Relaxed surfaces of AsS2K7 (Pnma)

Miller indices refer to the conventional cell with roughly a = 10.5 Å, b = 7.5 Å, c = 15.8 Å. A slab's termination, or an adsorbate's site, needn't be the most stable one. Unless it was free, the lattice is the bulk crystal's, which may come from another functional.

A (112) slab (12 As, 84 K and 24 S atoms), relaxed in r2SCAN+rVV10 with the first 52 atoms held:
120
Lattice="12.9225 0 0 -4.3737 19.8877 0 0 0 30.1703" pbc="T T F"
K 5.338 15.228 12.075
K -1.043 15.492 12.135
K -3.194 18.067 12.413
K 2.982 18.375 12.524
S -0.133 18.529 12.528
K 6.332 18.607 12.591
K 2.217 1.28 12.768
S 8.682 1.358 12.832
K 5.566 1.512 12.835
K 11.743 1.82 12.946
K 9.592 4.395 13.225
K 3.211 4.66 13.285
S -0.077 4.713 13.382
K 7.419 7.368 13.391
K 1.242 7.553 13.661
S 4.358 7.595 13.809
K 10.815 7.676 13.869
K 5.331 10.617 13.921
As 8.659 10.439 14.087
K -0.939 10.72 14.297
K 3.281 13.439 14.39
K 9.662 13.564 14.63
S 0.028 13.672 14.657
K 7.66 16.268 14.742
K 1.007 16.658 14.747
As 4.335 16.542 14.962
As 8.488 19.516 15.209
K -1.107 19.4 15.423
K 5.163 19.79 15.429
S 4.247 2.499 15.513
K 7.535 2.607 15.54
K 0.994 2.731 15.781
K 5.213 5.45 15.874
As 8.538 5.732 16.083
K -1.057 5.553 16.249
K 6.382 8.494 16.302
S -0.083 8.575 16.361
K 3.032 8.618 16.509
K 9.778 8.802 16.779
S 4.352 11.457 16.788
K 1.063 11.511 16.886
K 7.605 11.775 16.946
K 5.454 14.35 17.224
K -1.292 14.658 17.335
S 8.515 14.812 17.339
K 2.058 14.89 17.402
S 0.034 17.529 17.643
K 6.491 17.451 17.579
K -3.082 17.683 17.647
K 3.095 17.991 17.757
K 5.318 0.678 18.036
K 11.859 0.942 18.096
K 0.209 2.061 7.424
S 0.127 5.091 7.917
K 3.369 5.203 7.915
K 10.112 5.23 7.949
K -1.404 11.209 8.163
K 1.231 7.877 8.383
K 7.389 8.35 8.411
S 4.299 8.406 8.558
K 5.577 11.247 8.677
S 8.593 11.302 8.949
K 9.73 14.37 8.864
K 1.986 11.28 9.135
K 3.292 14.607 9.177
As 0.023 14.045 9.312
K 7.424 17.233 9.389
K 3.241 0.288 9.661
K 1.136 17.174 9.712
K 9.553 0.38 9.789
S 4.381 17.331 9.995
As 12.837 0.342 10.151
As 4.19 3.309 10.463
K 7.395 3.34 10.504
K 0.929 3.566 10.462
S 8.676 6.214 10.552
K -0.975 6.3 10.716
K 5.34 6.399 10.795
K 9.539 9.195 11.007
As -0.067 9.452 11.129
S 4.214 12.331 11.317
K 3.325 9.254 11.387
K -2.222 12.222 11.351
K 7.337 12.357 11.627
S 8.652 15.195 11.851
K 1.184 12.546 11.977
K 3.091 3.624 18.193
S 8.545 0.976 18.319
K 9.86 3.813 18.543
K 6.496 3.948 18.82
K 0.949 6.916 18.783
S 0.061 3.839 18.853
As 4.341 6.718 19.041
K 7.658 6.975 19.164
K -1.066 9.772 19.375
K 5.249 9.871 19.455
S 8.52 9.956 19.618
K 3.346 12.605 19.708
K 9.802 12.83 19.666
As 0.085 12.861 19.707
As 4.36 15.828 20.019
S 8.442 18.726 20.175
K 7.643 15.791 20.382
K 1.033 15.882 20.509
K -1.235 18.884 20.458
K 5.399 18.825 20.781
As 4.251 2.126 20.858
K 0.983 1.563 20.993
K 2.289 4.89 21.035
S 8.604 4.868 21.222
K 7.467 1.801 21.306
K 11.62 4.924 21.493
S -0.024 7.765 21.612
K 9.808 7.82 21.759
K 3.043 8.294 21.788
K 5.678 4.961 22.008
K 7.085 10.94 22.222
K 0.905 10.967 22.255
S 4.148 11.079 22.253
K 4.066 14.11 22.746

A (100) slab (4 As, 28 K and 8 S atoms), relaxed in r2SCAN+rVV10:
40
Lattice="7.4321 0 0 0 15.7372 0 0 0 23.7455" pbc="T T F"
K 3.746 1.317 7.628
K 7.402 1.317 7.628
K 0.199 12.006 7.703
K 3.517 12.006 7.703
K 0.201 6.214 7.815
K 3.515 6.214 7.815
As 1.858 9.12 7.901
K 5.574 9.116 8.028
S 1.858 14.618 7.991
S 1.858 3.661 8.31
S 5.574 6.703 10.224
S 5.574 11.559 10.23
K 1.858 1.099 10.416
K 3.769 14.154 10.386
K 7.379 14.154 10.386
As 5.574 1.249 10.519
K 3.807 4.078 10.679
K 7.341 4.078 10.679
K 0.145 9.139 10.718
K 3.571 9.139 10.718
K 3.861 6.598 13.028
K 7.287 6.598 13.028
K 0.091 11.659 13.066
K 3.625 11.659 13.066
As 1.858 14.488 13.227
K 5.574 14.638 13.329
K 0.053 1.583 13.359
K 3.663 1.583 13.359
S 1.858 4.178 13.516
S 1.858 9.034 13.522
S 5.574 12.076 15.436
K 1.858 6.621 15.717
S 5.574 1.12 15.754
As 5.574 6.617 15.845
K 3.917 9.523 15.93
K 7.231 9.523 15.93
K 3.915 3.731 16.043
K 7.233 3.731 16.043
K 0.03 14.42 16.117
K 3.686 14.42 16.117

A (012) slab (8 As, 56 K and 16 S atoms), relaxed in r2SCAN+rVV10 with the first 32 atoms held:
80
Lattice="10.5714 0 0 0 21.6472 0 0 0 27.8318" pbc="T T F"
K 9.378 9.788 11.78
K 1.404 2.052 11.947
S 9.163 12.948 12.016
As 4.054 13.01 12.074
K 6.549 5.37 12.43
K 9.308 16.098 12.532
K 1.264 5.549 12.599
K 4.022 16.277 12.7
As 6.518 8.637 13.056
S 1.408 8.699 13.114
K 9.168 19.595 13.183
K 1.193 11.86 13.35
K 4.093 0.843 13.555
K 9.087 1.206 13.623
K 6.77 11.948 13.709
S 3.885 3.973 13.762
S 9.171 4.299 14.07
K 1.484 17.971 14.123
K 3.802 7.066 14.209
K 9.378 7.429 14.277
K 6.479 18.059 14.482
K 3.882 10.324 14.649
S 6.694 21.22 14.718
As 1.232 21.282 14.776
K 9.308 13.642 15.132
K 6.549 2.723 15.233
K 4.022 13.821 15.3
K 1.264 2.902 15.402
As 9.339 16.909 15.758
S 3.878 16.971 15.816
K 6.689 6.22 15.884
K 4.093 20.132 16.051
K 9.159 6.352 7.792
K 9.229 2.854 7.95
K 1.634 1.343 8.546
S 8.951 9.346 8.814
K 6.325 1.469 8.98
K 10.201 11.952 9.023
S 6.86 4.568 9.139
As 1.038 4.613 9.382
K 9.22 18.765 9.543
K 6.609 7.532 9.729
K 1.031 7.789 9.751
K 4.022 18.778 9.922
As 9.299 0.337 10.255
K 4.051 3.885 10.263
S 3.852 0.348 10.399
K 6.758 11.118 10.46
K 1.512 14.483 10.753
K 6.589 14.677 10.778
K 9.012 3.643 11.041
S 1.287 17.457 11.091
K 3.722 9.78 11.398
S 6.71 17.675 11.369
K 1.412 20.488 11.469
K 6.474 20.815 11.565
K 1.189 9.104 16.267
K 6.698 9.431 16.363
K 9.008 20.139 16.434
S 1.425 12.244 16.462
S 6.572 12.462 16.74
K 3.726 4.629 16.791
K 1.303 15.242 17.054
K 6.798 15.436 17.079
S 9.138 7.924 17.433
K 1.473 18.801 17.372
K 9.337 4.387 17.569
As 4.013 7.935 17.577
K 9.308 11.141 17.91
K 6.316 0.483 18.081
K 1.324 0.74 18.102
K 3.935 11.154 18.289
As 6.324 3.659 18.45
S 1.574 3.704 18.693
K 4.915 17.967 18.809
K 1.039 6.803 18.851
S 3.665 20.573 19.018
K 6.919 6.928 19.286
K 3.943 5.418 19.882
K 3.873 1.92 20.039

A (001) slab (4 As, 28 K and 8 S atoms), relaxed in r2SCAN+rVV10 with the first 13 atoms held:
40
Lattice="7.4321 0 0 0 10.5714 0 0 0 29.1908" pbc="T T F"
S 5.574 3.885 13.093
K 0.07 6.549 13.195
K 3.646 6.549 13.195
K 0.07 1.264 13.44
K 3.646 1.264 13.44
S 5.574 9.171 13.542
K 3.775 3.802 15.649
K 7.373 3.802 15.649
As 1.858 6.518 16
K 0.141 9.378 15.96
K 3.575 9.378 15.96
S 1.858 1.408 16.084
K 5.574 6.689 16.185
K 3.785 1.551 7.47
K 7.363 1.551 7.47
K 3.91 6.441 7.872
K 7.238 6.441 7.872
As 5.574 9.34 8.086
S 5.574 3.887 8.228
K 1.858 9.296 8.278
K 5.574 1.429 10.351
S 1.858 6.703 10.358
As 1.858 1.248 10.491
K 0.134 4.106 10.614
K 3.582 4.106 10.614
K 3.79 9.071 10.913
K 7.358 9.071 10.913
K 1.858 3.887 18.403
K 3.844 1.182 18.595
K 7.304 1.182 18.595
As 5.574 4.028 18.62
S 5.574 9.162 18.639
K 0.044 6.74 18.885
K 3.672 6.74 18.885
S 1.858 1.385 20.986
S 1.858 6.608 21.347
K 0.144 9.299 21.263
K 3.572 9.299 21.263
K 0.059 3.965 21.496
K 3.657 3.965 21.496

A (011) slab (8 As, 56 K and 16 S atoms), relaxed in r2SCAN+rVV10 with the first 32 atoms held:
80
Lattice="10.5714 0 0 0 17.4039 0 0 0 28.8088" pbc="T T F"
S 1.408 8.439 12.226
As 6.518 8.363 12.19
S 3.878 17.141 12.226
As 9.339 17.065 12.19
K 6.549 5.063 12.609
K 9.308 13.765 12.609
K 1.264 5.285 12.714
K 4.022 13.987 12.714
K 1.404 1.759 13.18
K 3.882 10.461 13.18
K 9.378 7.594 13.725
K 6.479 16.296 13.725
K 3.802 7.227 13.774
K 1.484 15.929 13.774
S 3.885 4.148 14.309
S 1.401 12.85 14.309
S 9.171 4.554 14.5
S 6.686 13.256 14.5
K 9.087 1.475 15.035
K 6.77 10.177 15.035
K 4.093 1.108 15.084
K 1.193 9.81 15.084
K 6.689 6.943 15.629
K 9.168 15.645 15.629
K 6.549 3.417 16.095
K 9.308 12.119 16.095
K 1.264 3.639 16.2
K 4.022 12.341 16.2
As 1.232 0.339 16.619
S 6.694 0.263 16.583
As 4.054 9.041 16.619
S 9.163 8.964 16.583
K 7.695 1.425 7.356
K 8.162 10.127 7.356
S 9.375 7.564 7.885
S 6.482 16.266 7.885
K 3.956 3.308 7.953
K 9.523 4.561 7.967
K 1.329 12.009 7.953
K 6.334 13.263 7.967
K 6.883 6.583 9.348
K 8.974 15.285 9.348
K 1.29 6.81 9.419
K 3.996 15.512 9.419
S 6.687 3.482 9.46
S 9.17 12.184 9.46
As 1.42 3.555 9.874
As 3.865 12.257 9.874
K 1.296 0.35 10.16
K 3.99 9.052 10.16
K 6.534 0.419 10.557
K 9.323 9.12 10.557
K 9.106 2.918 11.382
K 6.751 11.62 11.382
K 4.214 2.861 11.453
K 1.071 11.563 11.453
K 3.82 5.784 17.426
K 9.5 5.841 17.356
K 1.465 14.486 17.426
K 6.357 14.543 17.356
K 1.248 8.283 18.252
K 4.038 16.985 18.252
K 6.582 8.352 18.649
K 9.275 17.054 18.649
As 6.706 5.147 18.935
As 9.151 13.849 18.935
S 1.402 5.22 19.348
S 3.884 13.922 19.348
K 6.576 1.892 19.39
K 9.281 10.594 19.39
K 1.597 2.119 19.46
K 3.689 10.821 19.46
K 4.238 4.141 20.842
K 1.048 12.843 20.842
S 4.089 1.138 20.924
K 9.242 5.394 20.855
S 1.196 9.84 20.924
K 6.615 14.096 20.855
K 2.41 7.277 21.453
K 2.876 15.978 21.453

A (010) slab (8 As, 56 K and 16 S atoms), relaxed in r2SCAN+rVV10 with the first 28 atoms held:
80
Lattice="10.5714 0 0 0 15.7372 0 0 0 30.3052" pbc="T T F"
K 1.404 1.067 13.295
S 3.885 3.71 13.295
S 9.171 4.159 13.295
K 6.689 6.801 13.295
S 9.163 9.036 13.295
As 4.054 9.121 13.295
As 9.339 14.485 13.295
S 3.878 14.569 13.295
K 1.193 9.161 15.012
K 6.479 14.445 15.012
K 9.087 1.603 15.093
K 3.802 6.265 15.093
K 9.308 11.68 15.083
K 4.022 11.926 15.083
K 6.549 3.811 15.222
K 1.264 4.057 15.222
K 6.77 9.472 15.212
K 1.484 14.134 15.212
K 4.093 1.292 15.294
K 9.378 6.577 15.294
S 6.694 1.168 17.011
As 1.232 1.252 17.011
As 6.518 6.616 17.011
S 1.408 6.701 17.011
K 3.882 8.936 17.011
S 1.401 11.578 17.011
S 6.686 12.027 17.011
K 9.168 14.67 17.011
K 6.698 10.108 7.637
K 1.413 13.498 7.637
K 1.507 3.625 7.893
K 6.793 4.244 7.893
K 10.026 8.4 8.327
K 4.74 15.206 8.327
K 3.345 8.567 8.662
K 8.631 15.039 8.662
As 1.396 0.663 9.243
As 6.682 7.206 9.243
S 1.223 11.032 9.309
S 6.509 12.574 9.309
S 6.657 1.522 9.491
S 1.371 6.347 9.491
K 3.924 11.824 11.128
K 9.21 11.781 11.128
K 4.027 1.332 11.17
K 9.265 1.476 11.179
K 3.98 6.393 11.179
K 9.312 6.537 11.17
K 6.645 9.716 11.358
K 1.359 13.89 11.358
K 6.568 3.789 11.497
K 1.282 4.079 11.497
K 1.258 8.969 11.601
K 6.543 14.637 11.601
K 4.028 1.101 18.704
K 9.314 6.768 18.704
K 9.289 11.658 18.809
K 4.004 11.948 18.809
K 9.212 1.847 18.947
K 3.927 6.021 18.947
K 1.259 9.201 19.135
K 6.592 9.344 19.126
K 1.306 14.261 19.126
K 6.545 14.405 19.135
K 6.647 3.913 19.177
K 1.361 3.956 19.177
S 9.2 9.39 20.814
S 3.914 14.215 20.814
S 4.063 3.163 20.996
S 9.348 4.706 20.996
As 3.889 8.531 21.062
As 9.175 15.074 21.062
K 1.941 0.698 21.644
K 7.227 7.17 21.644
K 5.831 0.532 21.979
K 0.546 7.337 21.979
K 3.779 11.494 22.412
K 9.064 12.112 22.412
K 9.159 2.24 22.668
K 3.873 5.629 22.668

A (223) slab (16 As, 112 K and 32 S atoms), relaxed in r2SCAN+rVV10 with the first 80 atoms held:
160
Lattice="12.9225 0 0 -0.0994 36.3775 0 0 0 23.9892" pbc="T T F"
K 11.693 10.446 10.41
K 9.606 13.737 10.506
K 5.282 19.833 10.526
S 4.147 25.613 10.527
K 7.436 25.723 10.54
K 5.114 28.586 10.494
K 6.282 31.66 10.516
K 6.491 4.329 10.598
K 9.841 4.568 10.634
K 0.944 7.477 10.639
K 7.555 16.596 10.597
K 11.934 19.446 10.572
As 12.762 22.728 10.605
S 12.74 31.748 10.564
S 4.252 34.662 10.606
K 5.454 1.209 10.656
K 11.63 1.529 10.725
S 8.515 1.682 10.708
S 0.034 4.415 10.651
K 3.095 4.888 10.703
K 7.485 7.747 10.663
K 5.517 10.665 10.653
As 0.011 13.582 10.694
As 8.438 28.893 10.665
K 2.933 31.81 10.706
K 0.964 34.727 10.696
K 7.505 34.997 10.72
K 2.058 1.768 10.761
S 4.197 7.813 10.753
S 8.632 10.726 10.795
K 2.167 10.815 10.843
K 1.014 16.751 10.819
S 4.302 16.862 10.832
As 8.609 19.747 10.754
K 3.168 22.641 10.833
K 9.438 23.028 10.787
K 0.894 25.879 10.762
K 3.336 13.889 10.865
K 11.766 28.738 10.853
K 9.679 32.029 10.949
K 3.045 27.11 13.04
K 9.487 8.873 13.125
K 10.656 11.947 13.147
K 0.958 30.401 13.136
K 9.655 0.12 13.156
As 4.214 3.015 13.236
S 8.521 5.9 13.158
K 11.809 6.01 13.17
S 4.191 12.035 13.195
S 8.626 14.949 13.237
K 10.765 20.994 13.228
K 11.83 33.26 13.227
K 3.286 36.111 13.202
As 12.812 9.18 13.295
K 7.306 12.097 13.336
K 5.338 15.014 13.326
K 9.729 17.873 13.286
S 12.79 18.346 13.339
S 4.308 21.08 13.281
K 1.193 21.233 13.264
K 7.369 21.553 13.333
K 5.218 24.142 13.269
K 11.76 24.412 13.293
K 9.791 27.329 13.284
As 4.285 30.246 13.324
As 0.061 0.034 13.384
K 0.889 3.315 13.417
K 5.268 6.166 13.392
K 11.879 15.284 13.351
K 2.982 18.193 13.355
K 6.332 18.432 13.391
S 8.472 24.477 13.383
S -0.016 27.391 13.425
K 5.288 33.416 13.449
K 7.541 2.928 13.464
K 3.217 9.025 13.483
K 6.441 27.479 13.473
K 7.61 30.553 13.495
S 8.576 33.526 13.462
K 1.13 12.316 13.579
K 7.03 30.38 7.281
K 7.354 3.031 7.384
K 0.837 11.659 7.388
K 5.272 6.073 7.589
K 3.121 0.076 7.663
K 0.989 3.112 7.719
K 1.061 20.773 7.74
K 5.306 33.558 7.761
K 11.755 6.059 7.927
K 9.758 8.963 7.903
K 3.227 9.06 7.869
K 5.57 15.176 7.864
K 5.617 24.274 7.875
K 3.048 27.654 7.923
K 7.36 12.173 7.992
K 11.524 15.043 7.97
S 8.525 15.11 8.012
K 9.77 17.843 8.007
S 0.168 17.866 8.037
K 7.073 21.217 7.952
S 8.625 24.046 8.019
K 11.646 24.694 7.952
K 9.508 27.063 8.043
K 1.129 30.425 7.993
K 11.789 33.785 7.962
K 9.728 0.081 8.088
As 8.464 6.003 8.124
S 0.057 8.883 8.094
As 4.005 12.297 8.099
K 1.929 14.925 8.114
S 4.031 21.521 8.069
As 8.549 33.21 8.149
K 3.283 18.418 8.231
K 2.188 24.055 8.234
S 12.841 27.517 8.189
S 4.165 30.518 8.21
As 4.201 3.025 8.284
K 10.455 21.47 8.332
K 10.461 30.461 8.335
S 0.108 0.173 8.385
S 12.715 22.588 15.605
K 2.368 1.292 15.657
As 8.622 19.737 15.705
K 2.263 28.678 15.655
K 9.54 4.343 15.759
As 4.175 25.929 15.84
S 8.559 28.621 15.779
S 12.805 31.622 15.8
K 10.536 35.084 15.755
S 8.792 1.241 15.92
K 10.894 7.836 15.875
As 8.818 10.464 15.89
S 12.766 13.878 15.895
As 4.359 16.759 15.865
K 3.095 22.68 15.901
K 3.216 32.076 15.946
K 5.75 1.544 16.038
K 3.053 4.918 15.982
S 12.656 4.895 15.952
K 1.3 7.719 16.02
S 4.298 7.652 15.977
K 5.463 10.588 15.998
K 0.935 25.354 16.027
K 11.594 28.714 15.997
K 1.078 34.445 16.038
S 4.099 35.093 15.97
K 7.254 7.585 16.126
K 9.596 13.702 16.12
K 3.065 13.798 16.086
K 1.068 16.702 16.062
K 9.676 31.485 16.067
K 7.107 34.865 16.114
K 11.762 1.988 16.249
K 7.418 25.581 16.229
K 11.834 19.649 16.271
K 9.703 22.685 16.326
K 7.551 16.689 16.4
K 11.987 11.103 16.601
K 5.469 19.731 16.605
K 5.694 28.759 16.708

A (001) slab (4 As, 28 K and 8 S atoms), relaxed in r2SCAN+rVV10:
40
Lattice="7.4321 0 0 0 10.5714 0 0 0 29.1625" pbc="T T F"
K 0.188 4.121 7.717
K 3.528 4.121 7.717
K 0.163 9.047 7.754
K 3.553 9.047 7.754
As 1.858 1.284 7.942
S 1.858 6.594 7.986
K 5.574 1.32 8.076
S 5.574 3.84 10.19
K 0.035 6.615 10.443
K 3.681 6.615 10.443
S 5.574 9.311 10.387
K 0.131 1.246 10.706
K 3.585 1.246 10.706
K 3.786 3.791 12.841
K 7.362 3.791 12.841
K 0.082 9.393 13.169
K 3.634 9.393 13.169
S 1.858 1.404 13.448
As 1.858 6.553 13.359
K 5.574 6.619 13.675
K 1.858 3.952 15.488
S 5.574 9.168 15.715
As 5.574 4.019 15.804
K 3.798 1.178 15.994
K 7.35 1.178 15.994
K 0.07 6.781 16.321
K 3.646 6.781 16.321
K 3.847 9.325 18.457
K 7.301 9.325 18.457
K 3.751 3.956 18.72
K 7.397 3.956 18.72
S 1.858 1.26 18.775
S 1.858 6.732 18.973
K 1.858 9.251 21.086
S 5.574 3.978 21.177
As 5.574 9.288 21.22
K 3.879 1.525 21.408
K 7.269 1.525 21.408
K 3.904 6.45 21.445
K 7.244 6.45 21.445

A (100) slab (4 As, 28 K and 8 S atoms), relaxed in r2SCAN+rVV10 with the first 20 atoms held:
40
Lattice="7.4321 0 0 0 15.7372 0 0 0 23.8137" pbc="T T F"
K 3.857 6.577 10.457
K 7.291 6.577 10.457
K 0.07 11.68 10.528
K 3.646 11.68 10.528
As 1.858 14.485 10.496
K 0.059 1.603 10.748
K 3.657 1.603 10.748
S 1.858 4.159 10.665
S 1.858 9.036 10.672
K 5.574 14.67 10.667
S 5.574 1.168 13.142
K 1.858 6.801 13.146
K 3.775 9.472 13.066
K 7.373 9.472 13.066
S 5.574 12.027 13.149
K 3.786 3.811 13.286
K 7.362 3.811 13.286
As 5.574 6.616 13.318
K 0.141 14.445 13.357
K 3.575 14.445 13.357
K 3.858 14.087 7.567
K 7.29 14.087 7.567
K 3.879 4.179 7.847
K 7.269 4.179 7.847
S 5.574 6.712 7.905
K 3.788 9.168 7.924
K 7.36 9.168 7.924
K 1.858 1.122 7.965
As 5.574 1.266 8.002
S 5.574 11.651 8.135
S 1.858 3.782 15.679
K 5.574 8.991 15.849
As 1.858 9.134 15.812
K 0.072 1.299 15.889
K 3.644 1.299 15.889
S 1.858 14.58 15.909
K 0.163 12.048 15.966
K 3.553 12.048 15.966
K 0.142 6.218 16.246
K 3.574 6.218 16.246

A (111) slab (8 As, 56 K and 16 S atoms), relaxed in r2SCAN+rVV10 with the first 34 atoms held:
80
Lattice="12.9225 0 0 4.2744 16.8708 0 0 0 26.4194" pbc="T T F"
K 16.203 13.369 11.016
K 9.662 13.557 11.211
S 12.95 13.668 11.206
K 5.331 10.53 11.372
As 8.659 10.407 11.582
K 11.984 10.736 11.703
K 7.419 7.265 11.79
K 14.165 7.519 11.997
S 4.358 7.602 12.126
K 10.815 7.697 12.16
K 9.592 4.368 12.479
K 3.211 4.639 12.461
S 12.845 4.717 12.539
K 2.217 1.253 12.929
K 5.566 1.494 12.928
K 11.743 1.821 12.946
S 8.682 1.345 12.968
K 5.454 15.05 13.473
K 11.63 15.377 13.492
S 8.515 15.526 13.451
K 14.98 15.618 13.49
S 4.352 12.153 13.88
K 7.605 12.502 13.941
K 13.986 12.232 13.959
K 6.382 9.174 14.259
S 12.839 9.269 14.293
K 3.032 9.352 14.423
K 9.778 9.606 14.629
K 5.213 6.134 14.717
As 8.538 6.464 14.837
K 11.865 6.34 15.047
S 4.247 3.203 15.213
K 7.535 3.314 15.208
K 0.994 3.502 15.403
K 8.428 3.726 7.08
K 5.264 0.617 7.622
K 11.444 0.413 7.667
S 8.47 0.805 7.708
K 5.585 14.399 8.204
S 8.857 14.213 8.28
K 11.834 14.866 8.306
K 14.225 11.653 8.591
K 7.255 11.536 8.681
S 4.272 11.604 8.684
K 9.493 8.202 8.797
K 10.635 11.459 8.805
K 3.085 8.691 9.057
As 12.693 8.776 9.218
K 11.957 5.603 9.474
S 8.729 5.392 9.601
K 5.427 5.509 9.677
K 1.162 2.699 9.814
As 4.298 2.555 10.13
K 7.576 2.482 10.219
K 7.647 16.245 10.381
K 13.859 16.6 10.471
As 4.262 16.542 10.57
As 12.935 0.329 15.849
K 3.338 0.271 15.948
K 9.55 0.626 16.039
K 9.621 14.389 16.201
As 12.899 14.316 16.289
K 16.035 14.172 16.605
K 11.77 11.362 16.742
S 8.468 11.479 16.818
K 5.24 11.267 16.945
As 4.504 8.095 17.201
K 14.112 8.18 17.362
K 6.562 5.412 17.614
K 7.704 8.669 17.623
K 9.942 5.335 17.739
S 12.925 5.267 17.735
K 2.972 5.218 17.828
K 5.363 2.005 18.113
S 8.34 2.658 18.14
K 11.612 2.471 18.216
S 8.727 16.065 18.712
K 11.933 16.254 18.798
K 5.753 16.458 18.752
K 8.769 13.145 19.34

A (001) slab (8 As, 56 K and 16 S atoms), relaxed in r2SCAN+rVV10 with the first 40 atoms held:
80
Lattice="7.4321 0 0 0 10.5714 0 0 0 44.928" pbc="T T F"
K 3.775 3.802 15.649
K 7.373 3.802 15.649
As 1.858 6.518 16
K 0.141 9.378 15.96
K 3.575 9.378 15.96
S 1.858 1.408 16.084
K 5.574 6.689 16.185
K 1.858 3.882 18.319
S 5.574 9.163 18.42
K 3.857 1.193 18.544
K 7.291 1.193 18.544
As 5.574 4.054 18.504
K 0.059 6.77 18.855
K 3.657 6.77 18.855
S 1.858 1.401 20.962
K 3.786 9.308 21.063
K 7.362 9.308 21.063
K 3.786 4.022 21.309
K 7.362 4.022 21.309
S 1.858 6.686 21.411
K 0.059 1.484 23.517
K 3.657 1.484 23.517
K 3.857 6.479 23.828
K 7.291 6.479 23.828
As 5.574 9.339 23.868
S 5.574 3.878 23.953
K 1.858 9.168 24.053
K 5.574 1.404 26.188
S 1.858 6.694 26.288
As 1.858 1.232 26.373
K 0.141 4.093 26.413
K 3.575 4.093 26.413
K 3.775 9.087 26.724
K 7.373 9.087 26.724
S 5.574 3.885 28.83
K 0.07 6.549 28.932
K 3.646 6.549 28.932
K 0.07 1.264 29.178
K 3.646 1.264 29.178
S 5.574 9.171 29.279
K 3.783 1.556 7.396
K 7.365 1.556 7.396
K 3.91 6.439 7.807
K 7.238 6.439 7.807
As 5.574 9.34 8.019
S 5.574 3.885 8.171
K 1.858 9.292 8.216
K 5.574 1.418 10.278
S 1.858 6.707 10.285
As 1.858 1.256 10.413
K 0.129 4.11 10.559
K 3.587 4.11 10.559
K 3.791 9.079 10.848
K 7.357 9.079 10.848
S 5.574 3.905 13.06
K 0.074 6.558 13.103
K 3.642 6.558 13.103
K 0.077 1.275 13.341
K 3.639 1.275 13.341
S 5.574 9.175 13.475
K 3.782 3.781 31.474
K 7.366 3.781 31.474
As 1.858 6.519 31.787
K 0.105 9.385 31.807
K 3.611 9.385 31.807
S 1.858 1.393 31.881
K 5.574 6.662 32.031
K 1.858 3.893 34.206
K 3.835 1.177 34.424
K 7.313 1.177 34.424
As 5.574 4.023 34.437
S 5.574 9.162 34.482
K 0.049 6.742 34.704
K 3.667 6.742 34.704
S 1.858 1.377 36.821
K 0.142 9.292 37.101
K 3.574 9.292 37.101
S 1.858 6.598 37.166
K 0.058 3.956 37.315
K 3.658 3.956 37.315
